Relaxed structures: R-3m Bi(01-12) on Aea2 Si2CN4(100)

3 cells of Bi(01-12) on 2 of Si2CN4(100), with [01-1-1] along [001]; the film is strained by +2.7% and +0.9% in the plane and −0.5% along its normal. The learned potential PET-MAD placed the film on the substrate, for up to three pairs of terminations. DFT then relaxed up to 6 Å on each side of the interface, with the rest of the substrate held and the rest of the film rigid, and the same atoms of each slab alone.

The interface (Bi24C14N56Si28), relaxed in r2SCAN+rVV10:
122
Lattice="4.8351 0 0 0 13.9368 0 0 0 43.2" pbc="T T F"
N 4.102 2.68 6.917
N 1.685 9.649 6.917
N 1.886 0.836 7.343
N 4.304 7.804 7.343
Si 2.612 2.332 7.411
N 4.683 5.425 7.404
C 4.548 6.603 7.373
Si 0.195 9.3 7.411
N 2.265 12.393 7.404
C 2.13 13.571 7.373
Si 4.814 3.79 7.933
Si 2.396 10.758 7.933
N 1.663 3.497 8.209
N 4.08 10.465 8.209
N 4.098 3.741 9.549
N 1.68 10.709 9.549
Si 2.419 4.102 9.668
Si 0.001 11.07 9.668
N 2.147 5.763 9.851
N 4.565 12.732 9.851
C 2.201 6.93 10.15
C 4.618 13.898 10.15
N 4.607 1.131 10.437
N 2.189 8.1 10.437
Si 0.004 2.788 10.776
Si 2.422 9.756 10.776
N 1.672 3.189 10.936
N 4.089 10.158 10.936
N 4.098 3.167 12.287
N 1.681 10.136 12.287
Si 2.423 2.816 12.441
Si 0.005 9.784 12.441
N 2.144 1.196 12.826
N 4.561 8.164 12.826
C 2.175 0 12.967
C 4.593 6.968 12.967
N 4.561 5.772 13.108
N 2.144 12.741 13.108
Si 0.005 4.153 13.493
Si 2.423 11.121 13.493
N 1.681 3.801 13.647
N 4.098 10.769 13.647
N 4.098 3.801 15.01
N 1.681 10.769 15.01
Si 2.423 4.153 15.165
Si 0.005 11.121 15.165
N 2.144 5.772 15.549
N 4.561 12.741 15.549
C 4.593 0 15.69
C 2.175 6.968 15.69
N 4.561 1.196 15.832
N 2.144 8.164 15.832
Si 0.005 2.816 16.216
Si 2.423 9.784 16.216
N 1.681 3.167 16.37
N 4.098 10.136 16.37
N 4.098 3.167 17.734
N 1.681 10.136 17.734
Si 2.423 2.816 17.888
Si 0.005 9.784 17.888
N 2.144 1.196 18.273
N 4.561 8.164 18.273
C 2.175 0 18.414
C 4.593 6.968 18.414
N 4.561 5.772 18.555
N 2.144 12.741 18.555
Si 0.005 4.153 18.939
Si 2.423 11.121 18.939
N 1.681 3.801 19.094
N 4.098 10.769 19.094
N 4.096 3.811 20.456
N 1.667 10.784 20.457
Si 2.433 4.225 20.588
Si 0.003 11.19 20.593
N 2.235 5.888 20.835
N 4.627 12.849 20.854
C 2.223 7.049 21.142
C 4.639 0.077 21.15
N 4.601 1.244 21.451
N 2.16 8.215 21.451
Si 0.012 2.898 21.709
Si 2.405 9.87 21.716
N 1.678 3.315 21.845
N 4.071 10.284 21.848
N 4.098 3.335 23.219
N 1.642 10.31 23.222
N 0.17 5.933 23.284
Si 2.433 2.981 23.371
Si 4.812 9.944 23.376
C 4.814 7.115 23.469
N 2.574 12.901 23.454
C 2.394 0.153 23.579
N 2.18 1.329 23.724
N 4.583 8.275 23.685
Si 0.136 4.482 24.193
Si 2.512 11.396 24.261
N 1.666 3.858 24.596
N 4.04 10.781 24.623
Bi 4.352 0.599 26.607
Bi 1.564 2.979 26.731
Bi 4.25 5.225 26.715
Bi 1.552 7.507 26.654
Bi 4.337 9.899 26.792
Bi 1.539 12.14 26.762
Bi 4.115 0.57 29.686
Bi 1.948 7.514 29.726
Bi 2.115 12.121 29.933
Bi 2.033 2.848 30.029
Bi 3.971 5.144 30.039
Bi 4.031 9.797 30.025
Bi 4.454 0.448 33.251
Bi 1.644 2.769 33.256
Bi 4.454 5.093 33.251
Bi 1.644 7.415 33.256
Bi 4.454 9.739 33.251
Bi 1.644 12.06 33.256
Bi 3.991 0.449 36.307
Bi 1.994 2.772 36.292
Bi 3.991 5.094 36.307
Bi 1.994 7.418 36.292
Bi 3.991 9.74 36.307
Bi 1.994 12.064 36.292

The strained slab of R-3m Bi(01-12) alone (Bi24), relaxed in r2SCAN+rVV10:
24
Lattice="4.8351 0 0 0 13.9368 0 0 0 23.04" pbc="T T F"
Bi 4.635 0.433 6.73
Bi 1.804 2.755 6.733
Bi 4.633 5.079 6.731
Bi 1.803 7.402 6.736
Bi 4.634 9.726 6.731
Bi 1.805 12.049 6.736
Bi 4.226 0.423 9.75
Bi 2.199 2.747 9.753
Bi 4.227 5.071 9.751
Bi 2.2 7.394 9.754
Bi 4.227 9.717 9.752
Bi 2.199 12.038 9.753
Bi 4.434 0.443 13.254
Bi 1.624 2.765 13.259
Bi 4.434 5.089 13.254
Bi 1.624 7.41 13.259
Bi 4.434 9.735 13.254
Bi 1.624 12.056 13.259
Bi 3.972 0.444 16.31
Bi 1.975 2.768 16.295
Bi 3.972 5.09 16.31
Bi 1.975 7.414 16.295
Bi 3.972 9.736 16.31
Bi 1.975 12.059 16.295
